Relaxed structures: Pmc21 InGaN2(100) [wurtzite (11-20)] on Fm-3m K2Te(110)

3 cells of InGaN2(100) on 2 of K2Te(110), with [010] along [1-10]; the film is strained by −0.5% and −1.7% in the plane and +1.0% along its normal. The learned potential PET-MAD placed the film on the substrate, for up to three pairs of terminations. DFT then relaxed up to 6 Å on each side of the interface, with the rest of the substrate held and the rest of the film rigid, and the same atoms of each slab alone.

The strained slab of Pmc21 InGaN2(100) [wurtzite (11-20)] alone (42 Ga, 42 In and 84 N atoms), relaxed in r2SCAN+rVV10:
168
Lattice="5.7496 0 0 0 16.2622 0 0 0 35.84" pbc="T T F"
N 1.053 0.669 6.949
N 4.654 3.379 6.949
N 1.054 6.089 6.949
N 4.654 8.799 6.949
N 1.054 11.509 6.949
N 4.654 14.22 6.949
In 4.816 1.315 7.02
In 0.891 4.026 7.02
In 4.816 6.736 7.02
In 0.891 9.446 7.019
In 4.816 12.157 7.02
In 0.891 14.867 7.02
N 3.677 0.436 8.575
Ga 1.91 1.211 8.592
N 2.03 3.147 8.576
Ga 3.797 3.921 8.592
N 3.677 5.856 8.576
Ga 1.91 6.631 8.592
N 2.03 8.567 8.576
Ga 3.797 9.341 8.592
N 3.677 11.277 8.575
Ga 1.91 12.052 8.592
N 2.029 13.988 8.576
Ga 3.797 14.762 8.592
N 1.05 0.668 10.307
In 4.719 1.214 10.288
N 4.657 3.377 10.306
In 0.987 3.926 10.288
N 1.05 6.089 10.307
In 4.719 6.635 10.289
N 4.657 8.798 10.306
In 0.987 9.347 10.288
N 1.05 11.51 10.307
In 4.719 12.055 10.288
N 4.657 14.218 10.306
In 0.987 14.768 10.288
N 3.689 0.443 11.974
Ga 1.922 1.224 11.975
N 2.015 3.157 11.976
Ga 3.785 3.927 11.975
N 3.689 5.864 11.974
Ga 1.922 6.645 11.975
N 2.015 8.578 11.976
Ga 3.785 9.347 11.975
N 3.689 11.285 11.974
Ga 1.922 12.066 11.975
N 2.015 13.999 11.976
Ga 3.785 14.768 11.975
N 1.047 0.674 13.662
In 4.722 1.214 13.662
N 4.654 3.378 13.663
In 0.98 3.934 13.664
N 1.047 6.095 13.662
In 4.722 6.635 13.662
N 4.654 8.799 13.663
In 0.98 9.355 13.664
N 1.047 11.515 13.662
In 4.722 12.056 13.662
N 4.654 14.22 13.663
In 0.98 14.776 13.664
N 3.689 0.443 15.349
Ga 1.922 1.224 15.35
N 3.689 5.864 15.349
Ga 1.922 6.645 15.35
N 3.689 11.285 15.349
Ga 1.922 12.066 15.35
N 2.015 3.157 15.351
Ga 3.785 3.927 15.35
N 2.015 8.578 15.351
Ga 3.785 9.347 15.35
N 2.015 13.999 15.351
Ga 3.785 14.768 15.35
N 1.047 0.674 17.037
In 4.722 1.214 17.037
N 4.654 3.378 17.038
In 0.98 3.934 17.039
N 1.047 6.095 17.037
In 4.722 6.635 17.037
N 4.654 8.799 17.038
In 0.98 9.355 17.039
N 1.047 11.515 17.037
In 4.722 12.056 17.037
N 4.654 14.22 17.038
In 0.98 14.776 17.039
N 3.689 0.443 18.725
Ga 1.922 1.224 18.725
N 2.015 3.157 18.727
Ga 3.785 3.927 18.725
N 3.689 5.864 18.725
Ga 1.922 6.645 18.725
N 2.015 8.578 18.727
Ga 3.785 9.347 18.725
N 3.689 11.285 18.725
Ga 1.922 12.066 18.725
N 2.015 13.999 18.727
Ga 3.785 14.768 18.725
N 1.047 0.674 20.413
In 4.722 1.214 20.412
N 4.654 3.378 20.413
In 0.98 3.934 20.415
N 1.047 6.095 20.413
In 4.722 6.635 20.412
N 4.654 8.799 20.413
In 0.98 9.355 20.415
N 1.047 11.515 20.413
In 4.722 12.056 20.412
N 4.654 14.22 20.413
In 0.98 14.776 20.415
N 3.689 0.443 22.1
Ga 1.922 1.224 22.101
N 2.015 3.157 22.102
Ga 3.785 3.927 22.101
N 3.689 5.864 22.1
Ga 1.922 6.645 22.101
N 2.015 8.578 22.102
Ga 3.785 9.347 22.101
N 3.689 11.285 22.1
Ga 1.922 12.066 22.101
N 2.015 13.999 22.102
Ga 3.785 14.768 22.101
N 1.047 0.674 23.788
In 4.722 1.214 23.788
N 4.654 3.378 23.789
In 0.98 3.934 23.79
N 1.047 6.095 23.788
In 4.722 6.635 23.788
N 4.654 8.799 23.789
In 0.98 9.355 23.79
N 1.047 11.515 23.788
In 4.722 12.056 23.788
N 4.654 14.22 23.789
In 0.98 14.776 23.79
Ga 1.937 1.227 25.441
Ga 3.764 3.936 25.44
Ga 1.937 6.648 25.441
Ga 3.764 9.357 25.44
Ga 1.937 12.069 25.441
Ga 3.764 14.777 25.44
N 3.708 0.453 25.492
N 1.994 3.164 25.492
N 3.708 5.874 25.492
N 1.994 8.585 25.492
N 3.708 11.295 25.492
N 1.994 14.006 25.492
N 1.06 0.645 27.124
N 4.642 3.357 27.123
N 1.06 6.066 27.124
N 4.642 8.778 27.123
N 1.06 11.486 27.124
N 4.642 14.198 27.123
In 4.761 1.197 27.229
In 0.942 3.906 27.23
In 4.761 6.618 27.229
In 0.942 9.327 27.23
In 4.761 12.038 27.229
In 0.942 14.748 27.23
Ga 2.147 1.305 28.573
Ga 3.558 4.016 28.574
Ga 2.147 6.726 28.573
Ga 3.558 9.437 28.574
Ga 2.147 12.147 28.573
Ga 3.558 14.858 28.574
N 3.721 0.394 28.902
N 1.983 3.103 28.904
N 3.721 5.815 28.902
N 1.983 8.524 28.904
N 3.721 11.235 28.902
N 1.983 13.945 28.904

The interface (42 Ga, 42 In, 28 K, 84 N and 14 Te atoms), relaxed in r2SCAN+rVV10:
210
Lattice="5.7496 0 0 0 16.2622 0 0 0 56" pbc="T T F"
Te 5.744 -0.001 7.349
K 2.869 1.867 7.283
K 2.871 6.262 7.279
Te 5.744 8.13 7.349
K 2.869 9.998 7.283
K 2.871 14.393 7.279
Te 2.869 4.066 10.02
Te 2.869 12.197 10.02
K 5.747 2.044 10.116
K 5.747 6.087 10.118
K 5.747 10.175 10.116
K 5.747 14.218 10.118
Te 0 0 12.943
K 2.875 2.033 12.943
K 2.875 6.098 12.943
Te 0 8.131 12.943
K 2.875 10.164 12.943
K 2.875 14.229 12.943
K 0 2.033 15.818
Te 2.875 4.066 15.818
K 0 6.098 15.818
K 0 10.164 15.818
Te 2.875 12.197 15.818
K 0 14.229 15.818
Te 0 0 18.693
K 2.875 2.033 18.693
K 2.875 6.098 18.693
Te 0 8.131 18.693
K 2.875 10.164 18.693
K 2.875 14.229 18.693
Te 2.821 4.063 21.503
Te 2.934 12.193 21.5
K 5.612 2.059 21.552
K 0.044 6.107 21.569
K 0.145 10.188 21.552
K 5.711 14.237 21.566
K 2.461 1.934 24.275
K 3.097 6.108 24.273
K 3.3 10.07 24.273
K 2.669 14.233 24.273
Te 5.273 0.034 24.443
Te 0.492 8.169 24.444
N 3.716 2.457 26.724
N 2.053 10.589 26.725
Ga 3.906 0.552 26.81
N 2.019 5.132 26.77
N 3.574 7.836 26.773
Ga 1.864 8.685 26.811
N 3.75 13.263 26.769
N 2.194 15.968 26.773
Ga 2.185 3.356 27.22
Ga 3.585 11.487 27.221
Ga 3.557 6.073 27.259
Ga 2.213 14.205 27.258
In 1.104 0.528 28.388
In 4.786 3.188 28.422
In 0.937 5.992 28.432
In 4.665 8.659 28.387
In 0.983 11.319 28.423
In 4.832 14.123 28.43
N 4.776 0.011 28.516
N 0.992 8.142 28.515
N 1.079 2.669 28.593
N 4.675 5.352 28.601
N 4.69 10.799 28.594
N 1.094 13.484 28.601
Ga 3.836 0.548 30.18
N 3.739 2.489 30.171
Ga 1.974 3.268 30.244
N 2.012 5.207 30.159
N 3.704 7.908 30.176
Ga 1.933 8.681 30.179
N 2.03 10.621 30.173
Ga 3.796 11.397 30.246
N 3.758 13.337 30.156
N 2.064 16.04 30.178
Ga 3.781 5.976 30.255
Ga 1.99 14.109 30.253
In 1.015 0.544 31.877
N 1.082 2.704 31.875
In 4.757 3.245 31.875
N 4.689 5.409 31.876
In 1.015 5.965 31.877
N 1.082 8.125 31.875
In 4.757 8.666 31.875
N 4.689 10.829 31.876
In 1.015 11.385 31.877
N 1.082 13.546 31.875
In 4.757 14.086 31.875
N 4.689 16.25 31.876
Ga 3.82 0.536 33.564
N 3.724 2.474 33.563
Ga 1.957 3.255 33.563
N 2.049 5.188 33.565
Ga 3.82 5.957 33.564
N 3.724 7.895 33.563
Ga 1.957 8.676 33.563
N 2.049 10.609 33.565
Ga 3.82 11.378 33.564
N 3.724 13.315 33.563
Ga 1.957 14.096 33.563
N 2.049 16.029 33.565
In 1.015 0.544 35.253
N 1.082 2.704 35.251
In 4.757 3.245 35.251
N 4.689 5.409 35.252
In 1.015 5.965 35.253
N 1.082 8.125 35.251
In 4.757 8.666 35.251
N 4.689 10.829 35.252
In 1.015 11.385 35.253
N 1.082 13.546 35.251
In 4.757 14.086 35.251
N 4.689 16.25 35.252
Ga 3.82 0.536 36.939
N 3.724 2.474 36.938
Ga 1.957 3.255 36.939
N 2.049 5.188 36.94
Ga 3.82 5.957 36.939
N 3.724 7.895 36.938
Ga 1.957 8.676 36.939
N 2.049 10.609 36.94
Ga 3.82 11.378 36.939
N 3.724 13.315 36.938
Ga 1.957 14.096 36.939
N 2.049 16.029 36.94
In 1.015 0.544 38.628
N 1.082 2.704 38.626
In 4.757 3.245 38.626
N 4.689 5.409 38.627
In 1.015 5.965 38.628
N 1.082 8.125 38.626
In 4.757 8.666 38.626
N 4.689 10.829 38.627
In 1.015 11.385 38.628
N 1.082 13.546 38.626
In 4.757 14.086 38.626
N 4.689 16.25 38.627
Ga 3.82 0.536 40.314
N 3.724 2.474 40.314
Ga 1.957 3.255 40.314
N 2.049 5.188 40.316
Ga 3.82 5.957 40.314
N 3.724 7.895 40.314
Ga 1.957 8.676 40.314
N 2.049 10.609 40.316
Ga 3.82 11.378 40.314
N 3.724 13.315 40.314
Ga 1.957 14.096 40.314
N 2.049 16.029 40.316
In 1.015 0.544 42.003
N 1.082 2.704 42.002
In 4.757 3.245 42.001
N 4.689 5.409 42.002
In 1.015 5.965 42.003
N 1.082 8.125 42.002
In 4.757 8.666 42.001
N 4.689 10.829 42.002
In 1.015 11.385 42.003
N 1.082 13.546 42.002
In 4.757 14.086 42.001
N 4.689 16.25 42.002
Ga 3.82 0.536 43.69
N 3.724 2.474 43.689
Ga 1.957 3.255 43.689
N 2.049 5.188 43.691
Ga 3.82 5.957 43.69
N 3.724 7.895 43.689
Ga 1.957 8.676 43.689
N 2.049 10.609 43.691
Ga 3.82 11.378 43.69
N 3.724 13.315 43.689
Ga 1.957 14.096 43.689
N 2.049 16.029 43.691
In 1.021 0.539 45.372
N 1.088 2.704 45.365
In 4.757 3.248 45.367
N 4.69 5.413 45.366
In 1.021 5.96 45.372
N 1.088 8.125 45.365
In 4.757 8.668 45.367
N 4.69 10.834 45.366
In 1.021 11.381 45.372
N 1.088 13.545 45.365
In 4.757 14.089 45.367
N 4.69 16.254 45.366
Ga 3.829 0.532 47.078
N 3.717 2.47 47.084
Ga 1.949 3.242 47.076
N 2.06 5.179 47.087
Ga 3.829 5.953 47.078
N 3.717 7.891 47.084
Ga 1.949 8.663 47.076
N 2.06 10.6 47.087
Ga 3.829 11.374 47.078
N 3.717 13.312 47.084
Ga 1.949 14.084 47.076
N 2.06 16.021 47.087
In 0.905 0.641 48.626
In 4.874 3.354 48.62
In 0.905 6.062 48.626
In 4.874 8.775 48.62
In 0.905 11.483 48.626
In 4.874 14.195 48.62
N 1.102 2.693 48.724
N 4.674 5.406 48.729
N 1.102 8.113 48.724
N 4.674 10.827 48.729
N 1.102 13.534 48.724
N 4.674 16.248 48.729

The strained slab of Pmc21 InGaN2(100) [wurtzite (11-20)] alone (42 Ga, 42 In and 84 N atoms), relaxed in r2SCAN+rVV10:
168
Lattice="5.7496 0 0 0 16.2622 0 0 0 35.84" pbc="T T F"
N 3.752 2.45 6.938
N 2.018 5.161 6.939
N 3.752 7.871 6.938
N 2.018 10.581 6.938
N 3.752 13.291 6.938
N 2.018 16.002 6.939
Ga 3.59 0.653 7.269
Ga 2.18 3.364 7.269
Ga 3.59 6.074 7.269
Ga 2.18 8.784 7.269
Ga 3.59 11.495 7.269
Ga 2.18 14.205 7.269
In 0.976 0.535 8.61
In 4.795 3.245 8.609
In 0.976 5.956 8.61
In 4.795 8.666 8.609
In 0.976 11.376 8.61
In 4.795 14.087 8.609
N 1.093 2.689 8.72
N 4.677 5.399 8.72
N 1.093 8.11 8.72
N 4.677 10.819 8.72
N 1.093 13.53 8.72
N 4.677 16.24 8.72
N 3.743 2.498 10.348
N 3.743 7.918 10.348
N 3.743 13.339 10.348
Ga 3.796 0.56 10.398
Ga 1.974 3.273 10.397
N 2.026 5.21 10.35
Ga 3.796 5.981 10.398
Ga 1.974 8.693 10.397
N 2.026 10.63 10.35
Ga 3.796 11.401 10.398
Ga 1.974 14.114 10.397
N 2.026 16.051 10.35
N 4.688 0 12.051
In 1.014 0.555 12.053
N 1.082 2.716 12.051
In 4.756 3.256 12.05
N 4.688 5.42 12.051
In 1.014 5.976 12.053
N 1.082 8.137 12.051
In 4.756 8.677 12.05
N 4.688 10.841 12.051
In 1.014 11.397 12.053
N 1.082 13.558 12.051
In 4.756 14.098 12.05
Ga 3.819 0.548 13.739
N 3.723 2.486 13.738
Ga 1.956 3.267 13.739
N 2.049 5.2 13.74
Ga 3.819 5.969 13.739
N 3.723 7.906 13.738
Ga 1.956 8.687 13.739
N 2.049 10.62 13.74
Ga 3.819 11.389 13.739
N 3.723 13.327 13.738
Ga 1.956 14.108 13.739
N 2.049 16.041 13.74
N 4.688 0 15.427
In 1.014 0.555 15.428
N 1.082 2.716 15.426
In 4.756 3.256 15.426
N 4.688 5.42 15.427
In 1.014 5.976 15.428
N 1.082 8.137 15.426
In 4.756 8.677 15.426
N 4.688 10.841 15.427
In 1.014 11.397 15.428
N 1.082 13.558 15.426
In 4.756 14.098 15.426
Ga 3.819 0.548 17.114
N 3.723 2.486 17.113
Ga 1.956 3.267 17.114
N 2.049 5.2 17.115
Ga 3.819 5.969 17.114
N 3.723 7.906 17.113
Ga 1.956 8.687 17.114
N 2.049 10.62 17.115
Ga 3.819 11.389 17.114
N 3.723 13.327 17.113
Ga 1.956 14.108 17.114
N 2.049 16.041 17.115
N 4.688 0 18.802
In 1.014 0.555 18.803
N 1.082 2.716 18.801
In 4.756 3.256 18.801
N 4.688 5.42 18.802
In 1.014 5.976 18.803
N 1.082 8.137 18.801
In 4.756 8.677 18.801
N 4.688 10.841 18.802
In 1.014 11.397 18.803
N 1.082 13.558 18.801
In 4.756 14.098 18.801
Ga 3.819 0.548 20.489
N 3.723 2.486 20.489
Ga 1.956 3.267 20.489
N 2.049 5.2 20.491
Ga 3.819 5.969 20.489
N 3.723 7.906 20.489
Ga 1.956 8.687 20.489
N 2.049 10.62 20.491
Ga 3.819 11.389 20.489
N 3.723 13.327 20.489
Ga 1.956 14.108 20.489
N 2.049 16.041 20.491
N 4.688 0 22.177
In 1.014 0.555 22.179
N 1.082 2.716 22.177
In 4.756 3.256 22.176
N 4.688 5.42 22.177
In 1.014 5.976 22.179
N 1.082 8.137 22.177
In 4.756 8.677 22.176
N 4.688 10.841 22.177
In 1.014 11.397 22.179
N 1.082 13.558 22.177
In 4.756 14.098 22.176
Ga 3.819 0.548 23.865
N 3.723 2.486 23.864
Ga 1.956 3.267 23.865
N 2.049 5.2 23.866
Ga 3.819 5.969 23.865
N 3.723 7.906 23.864
Ga 1.956 8.687 23.865
N 2.049 10.62 23.866
Ga 3.819 11.389 23.865
N 3.723 13.327 23.864
Ga 1.956 14.108 23.865
N 2.049 16.041 23.866
N 4.689 0.004 25.541
In 1.02 0.551 25.547
N 1.087 2.716 25.54
In 4.757 3.259 25.542
N 4.689 5.424 25.541
In 1.02 5.971 25.547
N 1.087 8.136 25.54
In 4.757 8.68 25.542
N 4.689 10.845 25.541
In 1.02 11.392 25.547
N 1.087 13.557 25.54
In 4.757 14.101 25.542
Ga 3.828 0.544 27.253
N 3.717 2.482 27.259
Ga 1.949 3.254 27.252
N 2.06 5.191 27.262
Ga 3.828 5.965 27.253
N 3.717 7.902 27.259
Ga 1.949 8.675 27.252
N 2.06 10.612 27.262
Ga 3.828 11.386 27.253
N 3.717 13.323 27.259
Ga 1.949 14.095 27.252
N 2.06 16.032 27.262
In 0.905 0.653 28.801
In 4.874 3.366 28.795
In 0.905 6.074 28.801
In 4.874 8.786 28.795
In 0.905 11.494 28.801
In 4.874 14.207 28.795
N 1.102 2.704 28.899
N 4.673 5.418 28.905
N 1.102 8.125 28.899
N 4.673 10.838 28.905
N 1.102 13.546 28.899
N 4.673 16.259 28.905
